Relaxed structures: R-3c Cr2O3(01-12) on Pcca BiGaO3(001)

1 cell of Cr2O3(01-12) on 1 of BiGaO3(001), with [2-1-10] along [010]; the film is strained by +4.0% and +0.9% in the plane and −3.6% along its normal. The learned potential PET-MAD placed the film on the substrate, for up to three pairs of terminations. DFT then relaxed up to 6 Å on each side of the interface, with the rest of the substrate held and the rest of the film rigid, and the same atoms of each slab alone.

The interface (8 Bi, 20 Cr, 8 Ga and 54 O atoms), relaxed in r2SCAN+rVV10:
90
Lattice="5.1431 0 0 0 5.4134 0 0 0 50.4" pbc="T T F"
O 3.397 3.028 6.83
Bi 4.869 4.145 7.841
Ga 2.709 2.04 8.172
O 0.915 2.176 8.488
O 3.631 0.543 8.76
O 3.619 3.261 9.456
O 0.881 4.848 9.952
Bi 5.062 1.34 10.259
Ga 2.452 4.161 10.601
O 1.88 2.678 11.615
O 3.313 5.403 11.674
Ga 2.572 1.353 12.727
Bi 0 4.06 12.992
O 1.187 0.512 13.614
O 3.956 2.194 13.614
O 1.187 3.219 14.621
O 3.956 4.901 14.621
Bi 0 1.353 15.243
Ga 2.572 4.06 15.508
O 1.854 0 16.587
O 3.289 2.707 16.587
Ga 2.572 1.353 17.666
Bi 0 4.06 17.931
O 3.956 0.512 18.553
O 1.187 2.194 18.553
O 3.956 3.219 19.56
O 1.187 4.901 19.56
Bi 0 1.353 20.182
Ga 2.572 4.06 20.447
O 1.806 2.692 21.468
O 3.275 5.345 21.593
Ga 2.565 1.381 22.55
Bi 0.075 4.055 22.901
O 4.021 2.166 23.313
O 1.176 0.565 23.445
O 1.407 3.218 24.508
O 4.201 4.722 24.738
Bi 0.021 1.387 25.084
Ga 2.574 4.247 25.456
O 1.854 0.452 26.006
O 3.113 3.229 27.117
O 4.11 0.422 27.364
Cr 2.368 1.209 27.648
Cr 4.827 4.076 27.723
O 0.769 2.445 28.246
O 1.288 5.137 28.429
Cr 4.911 0.912 29.049
Cr 2.314 3.558 28.988
O 3.149 1.791 29.418
O 4.082 4.445 29.448
O 0.592 0.863 30.845
O 1.541 3.544 30.808
Cr 2.362 1.721 31.212
Cr 4.928 4.419 31.218
O 3.384 0.159 31.9
O 3.903 2.871 31.906
Cr 4.948 1.359 32.603
Cr 2.335 4.065 32.603
O 1.586 2 33.002
O 0.555 4.706 33.002
O 4.158 1.171 34.359
O 3.127 3.878 34.36
Cr 2.378 1.813 34.757
Cr 4.906 4.52 34.758
O 1.309 0.438 35.429
O 0.832 3.143 35.428
Cr 4.907 1.766 36.099
Cr 2.377 4.474 36.098
O 3.127 2.407 36.498
O 4.157 5.115 36.498
O 0.555 1.58 37.855
O 1.587 4.286 37.854
Cr 2.335 2.221 38.253
Cr 4.95 4.928 38.253
O 3.404 0.845 38.923
O 3.88 3.553 38.924
Cr 4.905 2.051 39.633
Cr 2.377 4.757 39.635
O 0.594 0.068 40.035
O 1.548 2.776 40.035
O 4.099 1.898 41.338
O 3.186 4.605 41.338
Cr 2.279 2.626 41.805
Cr 5.006 5.332 41.805
O 1.398 1.072 42.583
O 0.745 3.778 42.583
Cr 4.691 2.378 43.1
Cr 2.593 5.084 43.1
O 4.191 0.569 43.532
O 3.094 3.277 43.535

The strained slab of R-3c Cr2O3(01-12) alone (20 Cr and 30 O atoms), relaxed in r2SCAN+rVV10:
50
Lattice="5.1431 0 0 0 5.4134 0 0 0 30.24" pbc="T T F"
O 3.909 0.306 6.997
O 3.014 3.012 6.997
Cr 2.307 1.238 7.435
Cr 4.617 3.945 7.435
O 0.63 2.361 7.959
O 1.151 5.068 7.959
Cr 4.777 0.799 8.682
Cr 2.146 3.506 8.682
O 3.001 1.678 9.152
O 3.922 4.385 9.152
O 0.422 0.776 10.518
O 1.358 3.482 10.518
Cr 2.172 1.641 10.919
Cr 4.752 4.348 10.919
O 3.202 0.09 11.606
O 3.721 2.797 11.606
Cr 4.768 1.288 12.3
Cr 2.155 3.994 12.301
O 1.406 1.929 12.7
O 0.375 4.635 12.7
O 3.978 1.1 14.057
O 2.947 3.807 14.057
Cr 2.198 1.742 14.455
Cr 4.726 4.449 14.455
O 1.129 0.367 15.126
O 0.652 3.072 15.126
Cr 4.727 1.695 15.796
Cr 2.197 4.403 15.796
O 2.947 2.336 16.195
O 3.978 5.044 16.195
O 0.375 1.509 17.553
O 1.407 4.215 17.552
Cr 2.155 2.15 17.951
Cr 4.77 4.857 17.95
O 3.224 0.774 18.621
O 3.7 3.482 18.622
Cr 4.726 1.98 19.331
Cr 2.198 4.686 19.332
O 1.368 2.705 19.733
O 0.414 5.411 19.733
O 3.919 1.827 21.036
O 3.006 4.534 21.036
Cr 2.099 2.555 21.503
Cr 4.826 5.261 21.503
O 1.218 1.001 22.281
O 0.565 3.707 22.281
Cr 4.512 2.307 22.798
Cr 2.413 5.013 22.798
O 4.011 0.498 23.229
O 2.915 3.206 23.232
